Relaxed surfaces of Te5Sn2 (R-3m)

Miller indices refer to the conventional cell with roughly a = 4.3 Å, c = 41.2 Å. A slab's termination, or an adsorbate's site, needn't be the most stable one. Unless it was free, the lattice is the bulk crystal's, which may come from another functional.

A (0001) slab (2 Sn and 5 Te atoms), relaxed in r2SCAN+rVV10 with the first 3 atoms held:
7
Lattice="4.3255 0 0 -2.1628 3.746 0 0 0 25.305" pbc="T T F"
Te 2.163 1.249 10.808
Te 0 0 12.653
Te 0 2.497 14.498
Te 0 0 7.139
Sn 0 2.497 8.728
Sn 2.163 1.249 16.577
Te 0 0 18.166

A (10-14) slab (8 Sn and 20 Te atoms), relaxed in r2SCAN+rVV10 with the first 10 atoms held:
28
Lattice="4.3255 0 0 0 14.8254 0 0 0 27.909" pbc="T T F"
Te 2.163 2.158 11.775
Sn 0 4.525 12.254
Te 2.163 6.452 12.891
Te 0 9.635 13.078
Sn 2.163 11.562 13.715
Te 0 13.93 14.194
Te 2.163 1.262 14.748
Te 0 3.42 15.302
Sn 2.163 5.788 15.781
Te 0 7.714 16.418
Te 0 11.191 7.285
Te 2.163 13.159 7.558
Te 0 0.454 8.327
Sn 2.163 3.036 8.899
Te 0 4.992 9.39
Te 2.163 8.362 9.495
Sn 0 10.121 10.096
Te 2.163 12.428 10.887
Te 0 14.696 11.15
Te 2.163 10.965 16.904
Sn 0 13.054 17.427
Te 2.163 0.668 18.065
Te 0 2.834 18.723
Te 2.163 4.837 19.029
Sn 0 7.446 19.261
Te 2.163 9.464 19.432
Te 0 12.626 20.346
Sn 2.163 14.56 20.838

A (2 1 -3 13) slab (16 Sn and 40 Te atoms), relaxed in r2SCAN+rVV10 with the first 22 atoms held:
56
Lattice="11.4442 0 0 -2.4523 15.2475 0 0 0 25.1972" pbc="T T F"
Te 7.357 0.57 10.654
Te -0.817 6.756 11.029
Te 2.452 13.938 10.965
Sn 8.174 5.101 11.24
Sn 0 11.855 11.365
Te 5.722 3.018 11.64
Te 8.992 10.201 11.576
Te 3.27 1.139 11.95
Te 6.54 7.325 12.325
Te -1.635 14.508 12.261
Sn 4.087 5.671 12.536
Sn 7.357 12.425 12.661
Te 1.635 3.588 12.936
Te 4.905 10.771 12.872
Te 10.627 1.709 13.247
Te 2.452 7.895 13.621
Te 5.722 15.078 13.557
Sn 0 6.241 13.832
Sn 3.27 12.995 13.957
Te 8.992 4.158 14.233
Te 0.817 11.34 14.169
Te 6.54 2.279 14.543
Sn 8.972 3.136 7.381
Te 0.457 4.015 7.664
Te 6.597 0.991 7.994
Te 2.342 1.527 8.134
Te 1.475 14.367 8.15
Te -0.88 12.728 8.414
Te 7.451 5.427 8.457
Sn 4.996 3.652 8.789
Sn 7.934 10.726 8.928
Te 5.564 9.131 9.008
Te 8.926 15.007 8.971
Te 6.512 13.216 9.457
Te 3.393 6.203 9.74
Te 9.72 2.323 10.043
Te 1.533 9.835 10.079
Sn 4.029 11.192 10.168
Sn 1.036 4.751 10.281
Sn -1.036 13.345 14.917
Sn 7.415 6.904 15.029
Te 9.912 8.261 15.118
Te 4.176 0.525 15.154
Te 8.051 11.893 15.457
Te 4.932 4.88 15.74
Te 2.518 3.089 16.227
Te 5.88 8.965 16.19
Sn 3.51 7.371 16.269
Sn 6.449 14.445 16.408
Te 3.993 12.669 16.74
Te 0.88 5.368 16.783
Te 9.97 3.729 17.047
Te 0.111 1.321 17.063
Te 7.299 1.857 17.203
Te -0.457 14.082 17.533
Sn 2.472 14.961 17.816

A (10-17) slab (8 Sn and 20 Te atoms), relaxed in r2SCAN+rVV10 with the first 7 atoms held:
28
Lattice="4.3255 0 0 -2.1628 16.4695 0 0 0 26.8095" pbc="T T F"
Te 0 9.809 13.32
Sn 2.163 11.828 13.529
Te 0 14.243 13.49
Te 0 0 13.569
Te 2.163 2.226 13.648
Sn 0 4.642 13.609
Te 2.163 6.66 13.818
Te 0 15.032 6.019
Te 2.163 13.2 6.546
Sn 2.163 8.546 7.022
Sn 0 0.731 7.114
Te 0 10.564 7.33
Te 2.163 2.718 7.547
Te 2.163 7.9 9.865
Te 2.163 16.459 9.894
Te 0 14.368 10.084
Sn 0 9.908 10.206
Sn 2.163 2.591 10.493
Te 2.163 12.241 10.548
Te 0 4.609 10.671
Te 0 9.322 16.256
Sn 0 13.787 16.328
Te 2.163 2.99 16.482
Sn 2.163 7.213 16.582
Te 2.163 12.029 16.9
Te 0 1.149 17.362
Te 0 5.741 17.766
Te 0 15.679 18.338

A (2 1 -3 10) slab (16 Sn and 40 Te atoms), relaxed in r2SCAN+rVV10 with the first 22 atoms held:
56
Lattice="11.4442 0 0 1.6349 14.735 0 0 0 24.5176" pbc="T T F"
Te 7.357 0.453 10.247
Te 6.54 13.289 10.391
Sn 4.087 11.179 10.606
Te 1.635 9.513 10.671
Sn 8.174 4.916 11.229
Te 10.627 6.583 11.164
Te 5.722 2.806 11.444
Te 3.27 0.907 11.588
Te 2.452 13.743 11.732
Sn 11.444 11.633 11.947
Te 8.992 9.966 12.013
Te 6.54 7.036 12.505
Sn 4.087 5.37 12.57
Te 1.635 3.259 12.786
Te 10.627 1.36 12.929
Te 9.809 14.196 13.073
Sn 7.357 12.086 13.289
Te 4.905 10.42 13.354
Te 2.452 7.49 13.846
Sn 11.444 5.823 13.912
Te 8.992 3.713 14.127
Te 6.54 1.814 14.271
Sn 9.034 3.456 7.215
Te 11.769 4.495 7.423
Te 6.647 1.096 7.585
Te 5.669 14.367 7.633
Te 3.331 12.288 7.924
Te 2.327 1.827 7.981
Sn 12.062 10.149 8.056
Te 9.856 8.283 8.409
Te 7.387 5.505 8.512
Te 12.975 14.284 8.632
Sn 4.941 3.665 8.691
Te 10.526 12.567 8.733
Te 5.633 9.233 9.206
Sn 8.208 10.478 9.299
Te 9.749 2.271 9.778
Te 3.355 6.037 9.794
Sn 0.937 4.525 10.145
Sn 3.15 12.477 14.373
Te 12.176 10.965 14.724
Te 5.783 14.731 14.74
Sn 7.324 6.524 15.218
Te 9.898 7.77 15.311
Te 5.006 4.435 15.785
Sn 10.59 13.337 15.826
Te 2.556 2.718 15.885
Te 8.144 11.498 16.006
Te 5.675 8.719 16.108
Te 0.125 0.44 16.537
Sn 3.469 6.854 16.462
Te 0.756 4.715 16.593
Te 7.25 1.171 16.933
Te 9.862 2.635 16.885
Te 3.762 12.508 17.094
Sn 6.498 13.547 17.302

A (01-15) slab (8 Sn and 20 Te atoms), relaxed in r2SCAN+rVV10 with the first 12 atoms held:
28
Lattice="4.3255 0 0 2.1628 15.2913 0 0 0 29.04" pbc="T T F"
Te 4.326 12.676 11.641
Sn 4.326 2.033 12.352
Te 2.163 6.115 12.81
Sn 4.326 10.196 13.268
Te 2.163 14.844 13.979
Te 2.163 3.411 14.337
Te 4.326 7.289 14.703
Te 2.163 11.147 15.061
Sn 2.163 0.503 15.772
Te 4.326 4.585 16.23
Sn 2.163 8.667 16.688
Te 4.326 13.315 17.399
Te 4.326 2.939 7.288
Te 2.163 6.543 7.647
Sn 2.163 3.817 8.89
Te 4.326 7.851 9.155
Sn 2.163 11.776 9.854
Te 2.163 1.236 10.564
Te 2.163 9.086 11.046
Te 4.326 4.847 11.081
Te 4.326 1.613 17.994
Te 2.163 5.852 17.959
Te 4.326 9.463 18.476
Sn 2.163 14.215 19.186
Te 2.163 2.849 19.885
Sn 4.326 6.883 20.15
Te 4.326 4.156 21.393
Te 2.163 7.761 21.752

A (2 0 -2 11) slab (14 Sn and 35 Te atoms), relaxed in r2SCAN+rVV10 with the first 18 atoms held:
49
Lattice="4.3255 0 0 -2.1628 31.1133 0 0 0 25.8367" pbc="T T F"
Te 0 19.676 10.915
Sn 0 24.846 11.155
Te 2.163 27.253 11.362
Te 0 29.46 11.668
Te 0 0.553 11.974
Sn 2.163 2.96 12.182
Te 2.163 8.13 12.421
Te 0 4.946 12.596
Sn 0 10.116 12.836
Te 2.163 12.523 13.043
Te 0 14.73 13.349
Te 2.163 16.937 13.655
Sn 0 19.343 13.862
Te 0 24.513 14.102
Te 2.163 21.33 14.277
Sn 2.163 26.5 14.516
Te 0 28.907 14.724
Te 0 0 15.03
Sn 0 15.732 7.201
Te 2.163 17.66 7.589
Te 0 25.412 7.993
Te 0 20.829 8.129
Sn 2.163 22.848 8.082
Te 2.163 27.548 8.07
Te 0 29.644 8.471
Sn 0 0.986 9.006
Te 2.163 2.966 9.142
Te 0 10.767 9.492
Te 2.163 12.76 9.548
Te 0 6.073 9.631
Sn 2.163 8.052 9.562
Te 0 15.041 10.039
Sn 2.163 17.51 10.578
Te 2.163 22.892 10.959
Te 2.163 2.24 15.114
Sn 0 4.741 15.674
Te 0 9.99 15.78
Sn 2.163 12.011 15.936
Te 2.163 6.567 16.022
Te 0 14.38 16.847
Te 0 18.667 16.755
Te 2.163 16.416 16.911
Sn 2.163 21.185 17.159
Te 2.163 26.271 17.435
Te 0 22.982 17.661
Sn 0 28.267 17.692
Te 2.163 30.831 17.996
Te 2.163 1.86 18.455
Te 0 3.903 18.495

A (01-12) slab (8 Sn and 20 Te atoms), relaxed in r2SCAN+rVV10 with the first 12 atoms held:
28
Lattice="4.3255 0 0 0 14.1803 0 0 0 28.4505" pbc="T T F"
Te 0 7.435 11.411
Sn 2.163 2.752 11.841
Te 0 12.861 12.382
Sn 2.163 8.789 12.922
Te 0 4.107 13.352
Te 2.163 0.277 13.936
Te 0 10.605 14.515
Te 2.163 6.775 15.098
Sn 0 2.092 15.529
Te 2.163 12.201 16.069
Sn 0 8.13 16.609
Te 2.163 3.447 17.04
Te 0 11.933 7.314
Te 2.163 8.347 7.752
Sn 0 3.446 8.157
Te 2.163 13.583 8.437
Sn 0 9.544 9.164
Te 2.163 4.731 9.691
Te 0 1.111 9.939
Te 2.163 11.175 11.017
Te 0 13.888 17.433
Te 2.163 9.771 18.511
Te 0 6.151 18.76
Sn 2.163 1.338 19.287
Te 0 11.479 20.014
Sn 2.163 7.436 20.294
Te 0 2.535 20.698
Te 2.163 13.129 21.137

A (2 1 -3 16) slab (18 Sn and 45 Te atoms), relaxed in r2SCAN+rVV10 with the first 25 atoms held:
63
Lattice="11.4442 0 0 4.9047 15.8703 0 0 0 26.9977" pbc="T T F"
Sn 8.174 5.238 11.222
Te 9.809 14.697 11.471
Te 5.722 3.195 11.791
Sn 7.357 12.653 12.04
Te 6.54 7.543 12.121
Te 3.27 1.347 12.254
Te 4.905 11.022 12.386
Sn 4.087 5.912 12.467
Te 5.722 15.37 12.716
Te 1.635 3.868 13.036
Sn 14.714 13.327 13.285
Te 13.897 8.217 13.367
Te 10.627 2.021 13.499
Te 12.262 11.695 13.631
Sn 11.444 6.585 13.713
Te 8.174 0.174 13.962
Te 8.992 4.542 14.281
Sn 10.627 14.001 14.53
Te 9.809 8.891 14.612
Te 6.54 2.695 14.744
Te 8.174 12.369 14.876
Sn 7.357 7.259 14.958
Te 4.087 0.847 15.207
Te 4.905 5.216 15.527
Sn 6.54 14.674 15.776
Te 5.87 1.944 7.041
Sn 8.416 3.249 7.234
Te 11.983 3.828 7.919
Te 7.115 5.544 8.505
Te 2.289 1.769 8.616
Te 8.951 14.858 8.806
Te 6.549 13.394 8.907
Sn 4.891 3.637 9.026
Te 16.238 15.606 9.38
Te 3.348 6.209 9.652
Sn 3.898 11.463 9.69
Te 13.01 9.81 9.787
Te 9.499 2.42 9.902
Te 13.785 13.945 9.982
Sn 12.361 4.989 10.408
Te 7.403 0.859 10.846
Te 10.509 7.062 10.837
Te 8.928 10.557 10.866
Sn 11.434 11.907 10.86
Sn 3.28 8.005 16.137
Te 5.786 9.355 16.132
Te 2.406 3.183 16.152
Te 4.205 12.851 16.16
Sn 13.797 14.924 16.59
Te 12.373 5.967 17.016
Te 11.754 1.622 17.095
Te 13.148 10.102 17.211
Sn 10.816 8.45 17.307
Te 11.366 13.703 17.346
Te 9.921 4.306 17.617
Sn 4.918 0.405 17.972
Te 8.165 6.518 18.09
Te 5.763 5.054 18.191
Te 7.52 2.273 18.382
Te 7.599 14.369 18.492
Te 9.27 0.214 19.078
Sn 1.393 0.793 19.764
Te 3.939 2.098 19.956

A (2 0 -2 11) slab (14 Sn and 35 Te atoms), relaxed in r2SCAN+rVV10 with the first 17 atoms held:
49
Lattice="4.3255 0 0 -2.1628 31.1133 0 0 0 26.2189" pbc="T T F"
Te 0 7.562 11.123
Te 2.163 9.769 11.429
Te 0 11.975 11.735
Sn 2.163 14.382 11.942
Te 2.163 19.552 12.182
Te 0 16.369 12.356
Sn 0 21.539 12.596
Te 2.163 23.945 12.804
Te 0 26.152 13.109
Te 2.163 28.359 13.415
Sn 0 30.766 13.623
Te 2.163 4.822 13.862
Te 0 1.639 14.037
Sn 0 6.809 14.277
Te 2.163 9.216 14.484
Te 0 11.422 14.79
Te 2.163 13.629 15.096
Sn 0 2.838 7.749
Te 2.163 5.678 7.825
Te 0 7.93 7.775
Te 2.163 0.783 7.868
Te 2.163 9.937 7.917
Sn 0 12.321 8.789
Te 2.163 14.298 8.963
Sn 2.163 19.384 9.321
Te 0 17.386 9.53
Te 2.163 24.206 9.468
Te 0 22.137 9.596
Te 0 26.316 10.015
Sn 2.163 28.821 10.437
Te 0 3.154 10.623
Te 0 30.96 10.649
Sn 2.163 5.17 10.669
Sn 0 16.021 15.55
Te 2.163 18.037 15.596
Te 0 21.344 15.57
Sn 2.163 23.484 15.782
Te 0 25.988 16.204
Te 0 30.167 16.623
Te 2.163 3.805 16.689
Te 2.163 28.099 16.751
Sn 0 1.807 16.898
Te 0 6.893 17.256
Sn 2.163 8.87 17.43
Te 0 11.254 18.302
Te 2.163 13.261 18.444
Te 0 15.513 18.394
Te 0 20.408 18.351
Sn 2.163 18.354 18.47

A (11-23) slab (10 Sn and 25 Te atoms), relaxed in r2SCAN+rVV10 with the first 13 atoms held:
35
Lattice="7.492 0 0 -1.2487 14.1252 0 0 0 24.5171" pbc="T T F"
Te 2.497 0.499 10.404
Sn 4.995 2.542 10.72
Te 0 4.123 10.965
Te 2.497 7.022 11.414
Sn 4.995 8.603 11.659
Te 0 10.646 11.976
Te 2.497 12.47 12.259
Te 6.243 0.168 12.541
Sn 1.249 2.211 12.858
Te 3.746 3.792 13.103
Te 6.243 6.691 13.552
Sn 1.249 8.272 13.797
Te 3.746 10.315 14.113
Te 2.295 8.107 7.305
Sn 5.074 9.053 7.254
Te 0.111 11.147 7.837
Te 2.411 13.951 7.88
Te 6.154 0.825 8.192
Sn 1.418 2.824 8.793
Te 3.79 4.358 8.869
Te 3.799 10.749 9.213
Te 6.192 7.284 9.353
Sn 1.035 8.911 9.685
Te 6.041 12.475 9.668
Sn 5.208 1.902 14.832
Te -1.046 12.464 14.849
Te 0.051 3.53 15.164
Te 2.444 0.065 15.304
Te 2.453 6.456 15.648
Sn 4.825 7.99 15.724
Te 0.09 9.989 16.325
Te 2.584 10.988 16.637
Te 4.884 13.792 16.68
Te 3.948 2.707 17.212
Sn 1.17 1.761 17.263

A (1 0 -1 10) slab (8 Sn and 20 Te atoms), relaxed in r2SCAN+rVV10 with the first 10 atoms held:
28
Lattice="4.3255 0 0 0 18.7286 0 0 0 24.9997" pbc="T T F"
Te 2.163 1.536 10.531
Sn 0 17.891 10.979
Te 2.163 15.866 11.115
Te 0 12.847 12.14
Sn 2.163 10.822 12.276
Te 0 8.449 12.724
Te 2.163 6.241 13.023
Te 0 4.033 13.323
Sn 2.163 1.66 13.771
Te 0 18.364 13.907
Te 0 3.135 7.1
Te 2.163 0.935 7.323
Te 0 17.688 7.893
Te 0 13.241 8.291
Sn 2.163 15.091 8.303
Te 2.163 10.249 9.412
Te 2.163 5.849 9.587
Sn 0 8.232 9.819
Te 0 3.716 9.875
Te 2.163 15.194 14.692
Sn 0 13.199 15.004
Te 2.163 6.802 15.822
Te 2.163 11.092 16.091
Te 0 9.078 16.15
Sn 0 4.307 16.292
Te 2.163 2.306 16.637
Te 0 17.975 16.985
Sn 2.163 16.069 17.449
